Relaxed surfaces of Tl3Te2 (P-3m1)

Miller indices refer to the conventional cell with roughly a = 5.5 Å, c = 7.2 Å. A slab's termination, or an adsorbate's site, needn't be the most stable one. Unless it was free, the lattice is the bulk crystal's, which may come from another functional.

A (10-11) slab (4 Te and 6 Tl atoms), relaxed in r2SCAN with the first 4 atoms held:
10
Lattice="5.4379 0 0 2.7189 8.5986 0 0 0 21.0465" pbc="T T F"
Te 2.719 3.801 8.977
Tl 5.438 2.354 9.906
Tl 2.719 7.105 11.14
Te 5.438 5.658 12.069
Tl 2.719 1.139 7.125
Te 2.719 8.249 8.297
Tl 5.438 5.904 8.734
Tl 2.719 3.556 12.313
Te 5.438 1.21 12.749
Tl 5.438 8.32 13.922

A (10-11) slab with H added as an adsorbate (1 H, 4 Te and 6 Tl atoms), relaxed in r2SCAN with the first 5 atoms held:
11
Lattice="5.4379 0 0 2.7189 8.5986 0 0 0 21.0465" pbc="T T F"
Tl 2.719 1.139 5.875
Te 2.719 8.249 7.047
Tl 5.438 5.904 7.484
Te 2.719 3.801 7.727
Tl 5.438 2.354 8.656
Tl 2.719 6.764 9.738
Te 5.438 5.672 10.915
Tl 2.719 3.491 11.008
Te 5.438 0.854 11.781
H 5.438 2.282 12.648
Tl 5.438 7.968 13.121

A (10-11) slab (4 Te and 6 Tl atoms), relaxed in r2SCAN with the first 5 atoms held:
10
Lattice="5.4379 0 0 2.7189 8.5986 0 0 0 21.0465" pbc="T T F"
Tl 2.719 1.139 5.875
Te 2.719 8.249 7.047
Tl 5.438 5.904 7.484
Te 2.719 3.801 7.727
Tl 5.438 2.354 8.656
Tl 2.719 7.414 9.993
Te 5.438 6.052 10.713
Tl 2.719 3.831 11.006
Te 5.438 1.454 11.609
Tl 5.438 8.581 12.784
